Relaxed surfaces of SiMg3Pd4 (P4/mmm)

Miller indices refer to the conventional cell with roughly a = 3.1 Å, c = 12.5 Å. A slab's termination, or an adsorbate's site, needn't be the most stable one. Unless it was free, the lattice is the bulk crystal's, which may come from another functional.

A (104) slab (15 Mg, 20 Pd and 5 Si atoms), relaxed in r2SCAN+rVV10:
40
Lattice="3.035 0 0 0 17.8776 0 0 0 23.5883" pbc="T T F"
Mg 0 7.012 7.029
Mg 0 2.391 7.235
Mg 0 11.6 7.233
Pd 1.517 4.708 7.344
Pd 1.517 9.331 7.335
Pd 1.517 17.863 7.51
Si 0 15.948 7.621
Pd 1.517 13.933 7.767
Pd 1.517 7.109 9.297
Pd 1.517 2.565 9.514
Mg 0 4.85 9.472
Mg 0 9.407 9.458
Mg 0 0.322 9.668
Si 0 13.85 9.706
Pd 1.517 11.791 9.755
Pd 1.517 15.846 9.8
Mg 0 7.263 11.53
Pd 1.517 5.017 11.708
Mg 0 2.756 11.794
Pd 1.517 9.691 11.799
Si 0 11.695 11.794
Pd 1.517 13.699 11.789
Pd 1.517 0.495 11.88
Mg 0 16.126 12.058
Pd 1.517 7.543 13.788
Pd 1.517 11.599 13.833
Mg 0 5.19 13.921
Si 0 9.54 13.882
Mg 0 0.662 14.116
Pd 1.517 2.947 14.074
Mg 0 13.982 14.131
Pd 1.517 16.28 14.291
Pd 1.517 9.456 15.822
Si 0 7.441 15.968
Pd 1.517 5.526 16.078
Pd 1.517 0.804 16.244
Pd 1.517 14.058 16.254
Mg 0 3.121 16.353
Mg 0 11.789 16.355
Mg 0 16.378 16.559

A (103) slab (30 Mg, 40 Pd and 10 Si atoms), relaxed in r2SCAN+rVV10:
80
Lattice="6.07 0 0 0 15.9728 0 0 0 26.7881" pbc="T T F"
Si 0 15.881 7.532
Mg 3.035 11.711 7.727
Mg 0 11.755 7.753
Pd 1.507 14.042 8.023
Pd 4.563 14.042 8.023
Mg 0 7.311 8.183
Mg 3.035 7.323 8.173
Pd 1.508 9.574 8.233
Pd 4.561 9.574 8.233
Pd 1.52 5.129 8.748
Pd 4.55 5.129 8.748
Mg 0 2.894 8.783
Mg 3.035 2.885 8.844
Pd 1.501 0.622 9.34
Pd 4.569 0.622 9.34
Si 3.035 14.729 9.73
Si 0 14.446 9.867
Pd 1.512 12.18 10.201
Pd 4.558 12.18 10.201
Mg 0 9.895 10.334
Mg 3.035 9.885 10.331
Pd 1.523 7.637 10.492
Pd 4.546 7.637 10.492
Mg 0 5.417 10.861
Mg 3.035 5.41 10.862
Pd 1.508 3.137 11.113
Pd 4.562 3.137 11.113
Mg 0 0.949 11.567
Mg 3.035 0.982 11.604
Pd 1.551 14.486 11.768
Pd 4.518 14.486 11.768
Si 0 12.51 12.159
Si 3.035 12.493 12.156
Pd 1.512 10.495 12.61
Pd 4.558 10.495 12.61
Mg 0 8.086 12.704
Mg 3.035 8.101 12.735
Pd 1.526 5.863 13.032
Pd 4.544 5.863 13.032
Mg 0 3.665 13.395
Mg 3.035 3.657 13.393
Pd 1.509 1.459 13.756
Pd 4.561 1.459 13.756
Mg 0 15.194 14.053
Mg 3.035 15.209 14.084
Pd 1.523 12.8 14.179
Pd 4.547 12.8 14.179
Si 0 10.803 14.632
Si 3.035 10.786 14.63
Pd 1.484 8.809 15.02
Pd 4.586 8.809 15.02
Mg 0 6.34 15.184
Mg 3.035 6.373 15.221
Pd 1.527 4.186 15.675
Pd 4.543 4.186 15.675
Mg 0 1.912 15.926
Mg 3.035 1.906 15.927
Pd 1.511 15.659 16.296
Pd 4.558 15.659 16.296
Mg 0 13.41 16.457
Mg 3.035 13.401 16.454
Pd 1.523 11.116 16.587
Pd 4.547 11.116 16.587
Si 3.035 8.85 16.921
Si 0 8.566 17.058
Pd 1.534 6.701 17.449
Pd 4.536 6.701 17.449
Mg 0 4.437 17.944
Pd 1.515 2.194 18.04
Pd 4.555 2.194 18.04
Mg 3.035 4.429 18.005
Mg 0 -0.001 18.615
Mg 3.035 0.012 18.605
Pd 1.527 13.721 18.555
Pd 4.543 13.721 18.555
Pd 1.528 9.253 18.765
Pd 4.542 9.253 18.765
Mg 3.035 11.541 19.035
Mg 0 11.584 19.061
Si 3.035 7.415 19.256

A (105) slab (18 Mg, 24 Pd and 6 Si atoms), relaxed in r2SCAN+rVV10 with the first 19 atoms held:
48
Lattice="3.035 0 0 0 20.0626 0 0 0 25.8343" pbc="T T F"
Si 0 13.176 10.684
Pd 1.517 15.225 10.733
Mg 0 17.575 11.131
Pd 1.517 19.809 11.394
Mg 0 1.997 11.676
Pd 1.517 4.247 11.958
Mg 0 6.481 12.222
Pd 1.517 8.831 12.619
Si 0 10.88 12.669
Pd 1.517 12.929 12.718
Mg 0 15.279 13.116
Pd 1.517 17.514 13.38
Mg 0 19.764 13.661
Pd 1.517 1.951 13.943
Mg 0 4.185 14.207
Pd 1.517 6.535 14.605
Si 0 8.585 14.654
Pd 1.517 10.634 14.704
Mg 0 12.984 15.101
Mg 0 2.533 7.242
Pd 1.517 4.653 7.63
Mg 0 6.887 7.619
Mg 0 11.23 8.067
Pd 1.517 9.038 8.184
Pd 1.517 13.441 8.703
Si 0 15.498 8.683
Pd 1.517 17.42 8.888
Mg 0 19.782 9.014
Pd 1.517 1.969 9.369
Mg 0 4.328 9.753
Pd 1.517 6.576 9.943
Mg 0 8.814 10.289
Pd 1.517 11.156 10.612
Pd 1.517 15.238 15.4
Mg 0 17.47 15.626
Pd 1.517 19.752 15.967
Mg 0 1.914 16.19
Pd 1.517 4.278 16.392
Pd 1.517 8.399 16.636
Si 0 6.357 16.707
Pd 1.517 12.901 17.224
Mg 0 10.669 17.26
Mg 0 15.128 17.731
Pd 1.517 17.42 17.767
Mg 0 19.675 18.276
Pd 1.517 2.048 18.386
Si 0 3.962 18.487
Pd 1.517 5.942 18.574

A (105) slab (36 Mg, 48 Pd and 12 Si atoms), relaxed in r2SCAN+rVV10 with the first 38 atoms held:
96
Lattice="3.035 0 0 0 40.1252 0 0 0 26.3309" pbc="T T F"
Pd 1.517 1.944 11.131
Pd 1.517 22.007 11.131
Si 0 3.993 11.18
Pd 1.517 6.043 11.23
Si 0 24.056 11.18
Pd 1.517 26.105 11.23
Mg 0 8.392 11.627
Mg 0 28.455 11.627
Pd 1.517 10.627 11.891
Pd 1.517 30.69 11.891
Mg 0 12.877 12.173
Mg 0 32.939 12.173
Pd 1.517 15.127 12.455
Pd 1.517 35.189 12.455
Mg 0 17.361 12.718
Mg 0 37.424 12.718
Pd 1.517 19.711 13.116
Pd 1.517 39.774 13.116
Si 0 1.698 13.165
Pd 1.517 3.747 13.215
Si 0 21.76 13.165
Pd 1.517 23.81 13.215
Mg 0 6.097 13.612
Mg 0 26.159 13.612
Pd 1.517 8.331 13.876
Pd 1.517 28.394 13.876
Mg 0 10.581 14.158
Mg 0 30.644 14.158
Pd 1.517 12.831 14.44
Pd 1.517 32.894 14.44
Mg 0 15.066 14.704
Mg 0 35.128 14.704
Pd 1.517 17.416 15.101
Pd 1.517 37.478 15.101
Pd 1.517 1.451 15.2
Si 0 19.465 15.151
Pd 1.517 21.514 15.2
Si 0 39.527 15.151
Pd 1.517 6.673 7.261
Si 0 8.651 7.344
Pd 1.517 10.563 7.452
Mg 0 12.999 7.565
Mg 0 33.459 7.74
Pd 1.517 15.259 8.078
Mg 0 17.559 8.117
Pd 1.517 35.57 8.12
Mg 0 37.794 8.102
Mg 0 1.997 8.564
Pd 1.517 19.783 8.641
Mg 0 22.02 8.591
Pd 1.517 39.939 8.674
Si 0 6.257 9.127
Pd 1.517 4.218 9.194
Pd 1.517 24.277 9.213
Si 0 26.346 9.18
Pd 1.517 28.275 9.373
Pd 1.517 8.327 9.45
Mg 0 30.642 9.517
Mg 0 10.684 9.646
Pd 1.517 12.903 9.865
Pd 1.517 32.897 9.867
Mg 0 15.179 10.214
Mg 0 35.26 10.245
Pd 1.517 17.412 10.437
Pd 1.517 37.503 10.435
Mg 0 19.663 10.758
Mg 0 39.737 10.784
Mg 0 23.847 15.547
Mg 0 3.795 15.573
Pd 1.517 6.046 15.894
Pd 1.517 26.08 15.896
Mg 0 8.279 16.116
Mg 0 28.324 16.086
Pd 1.517 10.555 16.466
Pd 1.517 30.686 16.464
Mg 0 12.775 16.685
Mg 0 32.941 16.814
Pd 1.517 15.131 16.88
Pd 1.517 35.309 16.958
Pd 1.517 19.24 17.136
Pd 1.517 39.307 17.118
Si 0 17.201 17.203
Si 0 37.237 17.151
Mg 0 1.438 17.74
Pd 1.517 3.675 17.69
Pd 1.517 23.644 17.657
Mg 0 21.462 17.767
Mg 0 5.9 18.214
Mg 0 25.79 18.229
Pd 1.517 28.013 18.211
Pd 1.517 8.199 18.253
Mg 0 30.125 18.591
Mg 0 10.46 18.766
Pd 1.517 12.895 18.879
Si 0 14.807 18.987
Pd 1.517 16.786 19.07

A (001) slab (6 Mg, 8 Pd and 2 Si atoms), relaxed in r2SCAN+rVV10:
16
Lattice="4.2921 0 0 0 4.2921 0 0 0 27.4436" pbc="T T F"
Si 0 0 7.572
Pd 2.146 0 8.583
Pd 0 2.146 8.583
Mg 2.146 2.146 10.281
Mg 0 0 10.431
Pd 2.146 0 12.029
Pd 0 2.146 12.029
Mg 0 0 13.739
Mg 2.146 2.146 13.705
Pd 2.146 0 15.414
Pd 0 2.146 15.414
Mg 2.146 2.146 17.013
Mg 0 0 17.163
Pd 2.146 0 18.86
Pd 0 2.146 18.86
Si 2.146 2.146 19.871

A (103) slab (15 Mg, 20 Pd and 5 Si atoms), relaxed in r2SCAN+rVV10 with the first 15 atoms held:
40
Lattice="3.035 0 0 0 15.9728 0 0 0 26.5017" pbc="T T F"
Pd 1.517 8.786 11.362
Mg 0 6.41 11.561
Pd 1.517 4.181 11.861
Mg 0 1.931 12.147
Pd 1.517 15.655 12.434
Mg 0 13.425 12.733
Pd 1.517 11.05 12.933
Si 0 9.053 13.394
Pd 1.517 7.055 13.855
Mg 0 4.68 14.055
Pd 1.517 2.451 14.354
Mg 0 0.201 14.641
Pd 1.517 13.925 14.927
Mg 0 11.695 15.227
Pd 1.517 9.32 15.426
Mg 0 5.256 7.223
Mg 0 0.816 7.65
Pd 1.517 3.107 7.616
Pd 1.517 14.452 8.145
Si 0 12.565 8.468
Mg 0 8.235 8.937
Pd 1.517 10.584 8.943
Pd 1.517 5.995 9.326
Mg 0 3.673 9.706
Pd 1.517 1.367 9.907
Mg 0 15.133 10.247
Pd 1.517 12.788 10.603
Si 0 10.787 10.872
Si 0 7.325 15.907
Pd 1.517 5.328 16.186
Mg 0 2.962 16.533
Pd 1.517 0.719 16.859
Mg 0 14.321 17.186
Pd 1.517 12.058 17.335
Pd 1.517 7.548 17.839
Mg 0 9.902 17.893
Si 0 5.573 18.314
Pd 1.517 3.686 18.631
Mg 0 1.366 19.101
Pd 1.517 15.14 19.17
